Relaxed surfaces of BiCrO3 (Pnma)

Miller indices refer to the conventional cell with roughly a = 5.5 Å, b = 7.7 Å, c = 5.4 Å. A slab's termination, or an adsorbate's site, needn't be the most stable one. Unless it was free, the lattice is the bulk crystal's, which may come from another functional.

A (100) slab with H added as an adsorbate (8 Bi, 8 Cr, 1 H and 24 O atoms, net moment 1 μB), relaxed in r2SCAN+U with the first 12 atoms held:
41
Lattice="5.404 0 0 0 7.7413 0 0 0 25.088" pbc="T T F"
O 1.725 4.049 6.173
O 1.719 7.57 6.166
Bi 2.679 1.94 6.642
O 4.952 5.809 6.957
O 0.6 1.94 7.246
Cr 0.154 3.939 7.199
Bi 2.702 5.816 7.24
Cr 0.151 7.682 7.196
O 3.74 0.448 8.172
O 3.741 3.419 8.177
O 0.982 4.151 8.863
O 0.985 7.451 8.854
Bi 5.271 1.941 9.607
O 3.132 5.801 9.701
Cr 2.663 0.008 9.866
Cr 2.663 3.854 9.854
O 2.19 1.931 10.028
Bi 5.334 5.838 10.249
O 4.303 0.272 11.016
O 4.291 3.547 11.021
O 1.613 4.158 11.592
O 1.588 7.374 11.566
Bi 2.673 1.988 12.347
O 4.862 5.801 12.542
Cr 5.335 3.852 12.727
Cr 5.375 7.739 12.75
O 0.477 1.929 12.874
Bi 2.529 5.798 12.941
O 3.726 0.404 13.819
O 3.754 3.43 13.79
O 0.959 4.344 14.44
O 1.058 7.291 14.388
O 3.284 5.849 15.327
Bi 5.13 1.977 15.352
Cr 2.793 7.718 15.392
Cr 2.657 3.955 15.546
O 2.202 1.916 15.959
Bi 5.361 5.67 15.968
O 4.277 0.281 16.492
O 4.361 3.715 16.528
H 2.509 1.883 16.879

A (100) slab with H added as an adsorbate (8 Bi, 8 Cr, 1 H and 24 O atoms, net moment 1 μB), relaxed in r2SCAN+U with the first 12 atoms held:
41
Lattice="5.404 0 0 0 7.7413 0 0 0 25.088" pbc="T T F"
O 1.725 4.049 6.173
O 1.719 7.57 6.166
Bi 2.679 1.94 6.642
O 4.952 5.809 6.957
O 0.6 1.94 7.246
Cr 0.154 3.939 7.199
Bi 2.702 5.816 7.24
Cr 0.151 7.682 7.196
O 3.74 0.448 8.172
O 3.741 3.419 8.177
O 0.982 4.151 8.863
O 0.985 7.451 8.854
Bi 5.27 1.945 9.607
O 3.131 5.797 9.702
Cr 2.661 0.01 9.856
Cr 2.662 3.853 9.865
O 2.187 1.932 10.024
Bi 5.331 5.802 10.246
O 4.293 0.296 11.013
O 4.3 3.563 11.027
O 1.583 4.208 11.577
O 1.613 7.428 11.58
Bi 2.674 1.902 12.348
O 4.855 5.804 12.535
Cr 5.34 0.01 12.73
Cr 5.366 3.865 12.753
O 0.482 1.932 12.894
Bi 2.526 5.805 12.935
O 3.769 0.462 13.8
O 3.704 3.469 13.808
O 1.032 4.337 14.396
O 0.952 7.276 14.434
Bi 5.113 1.824 15.346
O 3.288 5.744 15.3
Cr 2.789 3.881 15.397
Cr 2.649 7.628 15.55
O 2.206 1.927 15.95
Bi 5.351 5.863 15.967
O 4.359 0.112 16.515
O 4.263 3.604 16.498
H 2.48 1.965 16.88

A (100) slab with H added as an adsorbate (8 Bi, 8 Cr, 1 H and 24 O atoms, net moment 1 μB), relaxed in r2SCAN+U with the first 12 atoms held:
41
Lattice="5.404 0 0 0 7.7413 0 0 0 25.088" pbc="T T F"
O 1.725 4.049 6.173
O 1.719 7.57 6.166
Bi 2.679 1.94 6.642
O 4.952 5.809 6.957
O 0.6 1.94 7.246
Cr 0.154 3.939 7.199
Bi 2.702 5.816 7.24
Cr 0.151 7.682 7.196
O 3.74 0.448 8.172
O 3.741 3.419 8.177
O 0.982 4.151 8.863
O 0.985 7.451 8.854
Bi 5.261 1.948 9.599
O 3.136 5.793 9.695
Cr 2.664 0.005 9.86
Cr 2.654 3.856 9.896
O 2.183 1.932 10.069
Bi 5.366 5.787 10.223
O 4.308 0.291 10.956
O 4.284 3.558 11.044
O 1.548 4.218 11.605
O 1.619 7.413 11.568
Bi 2.617 1.891 12.397
O 4.817 5.805 12.52
Cr 5.299 0.015 12.637
Cr 5.295 3.879 12.76
O 0.381 1.947 12.903
Bi 2.616 5.845 13.003
O 3.673 0.241 13.629
O 3.581 3.58 13.786
O 0.987 7.406 14.365
O 0.807 4.249 14.616
H 0.241 7.259 14.986
Bi 5.271 1.874 15.36
Cr 2.64 3.713 15.432
O 3.153 5.655 15.499
Cr 2.734 7.675 15.594
O 2.061 1.89 15.689
Bi 5.115 5.381 16.335
O 4.579 7.687 16.335
O 4.134 3.497 16.631

A (100) slab with H added as an adsorbate (8 Bi, 8 Cr, 1 H and 24 O atoms, net moment 1 μB), relaxed in r2SCAN+U with the first 12 atoms held:
41
Lattice="5.404 0 0 0 7.7413 0 0 0 25.088" pbc="T T F"
O 1.725 4.049 6.173
O 1.719 7.57 6.166
Bi 2.679 1.94 6.642
O 4.952 5.809 6.957
O 0.6 1.94 7.246
Cr 0.154 3.939 7.199
Bi 2.702 5.816 7.24
Cr 0.151 7.682 7.196
O 3.74 0.448 8.172
O 3.741 3.419 8.177
O 0.982 4.151 8.863
O 0.985 7.451 8.854
Bi 5.255 1.944 9.602
O 3.134 5.8 9.692
Cr 2.649 0.002 9.884
Cr 2.663 3.857 9.869
O 2.188 1.934 10.077
Bi 5.366 5.824 10.219
O 4.287 0.288 11.001
O 4.298 3.559 11.007
O 1.605 4.163 11.603
O 1.562 7.38 11.559
Bi 2.616 1.961 12.387
O 4.831 5.805 12.519
Cr 5.326 0.003 12.664
Cr 5.297 3.872 12.715
O 0.389 1.944 12.866
Bi 2.636 5.692 13.022
O 3.659 0.253 13.733
O 3.63 3.625 13.689
O 1.004 7.402 14.398
O 0.838 4.295 14.557
H 0.292 7.415 15.08
Cr 2.859 0.036 15.416
Bi 5.294 2.015 15.363
O 3.188 5.778 15.492
Cr 2.568 3.798 15.615
O 2.111 1.838 15.692
Bi 5.2 5.387 16.25
O 4.521 0.139 16.309
O 4.257 3.576 16.694

A (100) slab with H added as an adsorbate (8 Bi, 8 Cr, 1 H and 24 O atoms, net moment 1 μB), relaxed in r2SCAN+U with the first 12 atoms held:
41
Lattice="5.404 0 0 0 7.7413 0 0 0 25.088" pbc="T T F"
O 1.725 4.049 6.173
O 1.719 7.57 6.166
Bi 2.679 1.94 6.642
O 4.952 5.809 6.957
O 0.6 1.94 7.246
Cr 0.154 3.939 7.199
Bi 2.702 5.816 7.24
Cr 0.151 7.682 7.196
O 3.74 0.448 8.172
O 3.741 3.419 8.177
O 0.982 4.151 8.863
O 0.985 7.451 8.854
Bi 5.26 1.937 9.603
O 3.137 5.799 9.695
Cr 2.665 0.008 9.861
Cr 2.65 3.858 9.888
O 2.186 1.93 10.058
Bi 5.365 5.785 10.228
O 4.292 0.314 11.005
O 4.291 3.557 11.027
O 1.548 4.216 11.56
O 1.612 7.437 11.585
Bi 2.66 1.889 12.373
O 4.837 5.798 12.529
Cr 5.338 3.876 12.703
Cr 5.317 7.723 12.725
O 0.419 1.929 12.916
Bi 2.597 5.926 13.011
O 3.647 0.243 13.676
O 3.692 3.529 13.788
O 0.921 4.217 14.507
O 0.896 7.271 14.459
Bi 5.342 1.981 15.263
Cr 2.778 3.79 15.411
O 3.236 5.775 15.39
Cr 2.58 0.017 15.588
O 2.088 1.991 15.706
Bi 5.322 5.654 15.943
O 4.359 3.655 16.474
O 4.243 0.218 16.72
H 4.095 0.562 17.605

A (100) slab with H added as an adsorbate (8 Bi, 8 Cr, 1 H and 24 O atoms, net moment 1 μB), relaxed in r2SCAN+U with the first 12 atoms held:
41
Lattice="5.404 0 0 0 7.7413 0 0 0 25.088" pbc="T T F"
O 1.725 4.049 6.173
O 1.719 7.57 6.166
Bi 2.679 1.94 6.642
O 4.952 5.809 6.957
O 0.6 1.94 7.246
Cr 0.154 3.939 7.199
Bi 2.702 5.816 7.24
Cr 0.151 7.682 7.196
O 3.74 0.448 8.172
O 3.741 3.419 8.177
O 0.982 4.151 8.863
O 0.985 7.451 8.854
Bi 5.264 1.947 9.603
O 3.136 5.802 9.695
Cr 2.651 0.005 9.888
Cr 2.666 3.856 9.86
O 2.186 1.932 10.058
Bi 5.368 5.849 10.232
O 4.291 0.289 11.02
O 4.29 3.529 11.019
O 1.549 7.373 11.549
O 1.612 4.149 11.592
Bi 2.672 1.996 12.369
O 4.847 5.809 12.538
Cr 5.324 3.882 12.728
Cr 5.346 7.729 12.706
O 0.425 1.931 12.914
Bi 2.599 5.691 13.012
O 3.658 3.628 13.685
O 3.699 0.34 13.785
O 0.918 4.351 14.457
O 0.945 7.402 14.497
Bi 5.368 1.859 15.26
Cr 2.799 0.077 15.411
O 3.245 5.832 15.386
Cr 2.598 3.851 15.585
O 2.113 1.874 15.711
Bi 5.337 5.929 15.941
O 4.389 0.202 16.459
O 4.274 3.659 16.711
H 4.145 3.379 17.622

A (100) slab with H added as an adsorbate (8 Bi, 8 Cr, 1 H and 24 O atoms, net moment 1 μB), relaxed in r2SCAN+U with the first 12 atoms held:
41
Lattice="5.404 0 0 0 7.7413 0 0 0 25.088" pbc="T T F"
O 1.725 4.049 6.173
O 1.719 7.57 6.166
Bi 2.679 1.94 6.642
O 4.952 5.809 6.957
O 0.6 1.94 7.246
Cr 0.154 3.939 7.199
Bi 2.702 5.816 7.24
Cr 0.151 7.682 7.196
O 3.74 0.448 8.172
O 3.741 3.419 8.177
O 0.982 4.151 8.863
O 0.985 7.451 8.854
Bi 5.262 1.946 9.601
O 3.132 5.808 9.698
Cr 2.65 0.008 9.886
Cr 2.665 3.859 9.86
O 2.189 1.936 10.057
Bi 5.365 5.842 10.229
O 4.289 0.302 11.022
O 4.286 3.537 11.013
O 1.611 4.161 11.589
O 1.542 7.383 11.551
Bi 2.666 1.987 12.366
O 4.845 5.81 12.53
Cr 5.321 3.885 12.724
Cr 5.34 7.733 12.703
O 0.416 1.936 12.914
Bi 2.6 5.685 13.008
O 3.649 3.63 13.678
O 3.695 0.339 13.784
O 0.905 4.343 14.455
O 0.931 7.398 14.501
Bi 5.356 1.882 15.259
Cr 2.784 0.078 15.407
O 3.236 5.836 15.386
Cr 2.587 3.852 15.581
O 2.098 1.875 15.716
Bi 5.329 5.952 15.934
O 4.373 0.21 16.459
O 4.246 3.648 16.719
H 4.088 3.314 17.607

A (100) slab with H added as an adsorbate (8 Bi, 8 Cr, 1 H and 24 O atoms, net moment 1 μB), relaxed in r2SCAN+U with the first 12 atoms held:
41
Lattice="5.404 0 0 0 7.7413 0 0 0 25.088" pbc="T T F"
O 1.725 4.049 6.173
O 1.719 7.57 6.166
Bi 2.679 1.94 6.642
O 4.952 5.809 6.957
O 0.6 1.94 7.246
Cr 0.154 3.939 7.199
Bi 2.702 5.816 7.24
Cr 0.151 7.682 7.196
O 3.74 0.448 8.172
O 3.741 3.419 8.177
O 0.982 4.151 8.863
O 0.985 7.451 8.854
Bi 5.263 1.942 9.604
O 3.134 5.805 9.693
Cr 2.66 0.012 9.861
Cr 2.659 3.863 9.882
O 2.19 1.936 10.06
Bi 5.358 5.772 10.228
O 4.288 0.324 11
O 4.294 3.579 11.021
O 1.573 4.242 11.566
O 1.61 7.447 11.586
Bi 2.661 1.886 12.372
O 4.842 5.807 12.532
Cr 5.359 3.889 12.737
Cr 5.311 7.738 12.683
O 0.416 1.929 12.876
Bi 2.594 5.84 12.998
O 3.686 0.304 13.692
O 3.698 3.562 13.812
O 0.995 4.27 14.414
O 0.871 7.376 14.486
Bi 5.299 1.874 15.22
Cr 2.657 3.802 15.367
O 3.197 5.77 15.402
Cr 2.621 0.032 15.568
O 2.05 1.979 15.683
Bi 5.272 6.088 15.997
O 4.369 0.211 16.527
O 4.129 3.545 16.683
H 3.842 2.973 17.404

A (100) slab (8 Bi, 8 Cr and 24 O atoms), relaxed in r2SCAN+U with the first 12 atoms held:
40
Lattice="5.404 0 0 0 7.7413 0 0 0 25.088" pbc="T T F"
O 1.725 4.049 6.173
O 1.719 7.57 6.166
Bi 2.679 1.94 6.642
O 4.952 5.809 6.957
O 0.6 1.94 7.246
Cr 0.154 3.939 7.199
Bi 2.702 5.816 7.24
Cr 0.151 7.682 7.196
O 3.74 0.448 8.172
O 3.741 3.419 8.177
O 0.982 4.151 8.863
O 0.985 7.451 8.854
Bi 5.258 1.946 9.609
O 3.127 5.806 9.703
Cr 2.659 0.01 9.867
Cr 2.658 3.861 9.867
O 2.195 1.934 10.059
Bi 5.342 5.822 10.236
O 4.293 0.297 11.014
O 4.287 3.557 11.022
O 1.593 4.169 11.573
O 1.582 7.431 11.561
Bi 2.641 1.939 12.35
O 4.896 5.804 12.525
Cr 5.361 3.88 12.718
Cr 5.362 7.731 12.72
O 0.426 1.935 12.889
Bi 2.561 5.801 12.977
O 3.686 0.286 13.727
O 3.679 3.59 13.724
O 1.037 4.323 14.411
O 1.035 7.294 14.415
Bi 0.007 1.932 15.349
O 3.305 5.807 15.338
Cr 2.857 0.063 15.388
Cr 2.855 3.808 15.389
O 2.249 1.935 15.63
Bi 5.385 5.805 15.943
O 4.428 0.175 16.416
O 4.425 3.695 16.413
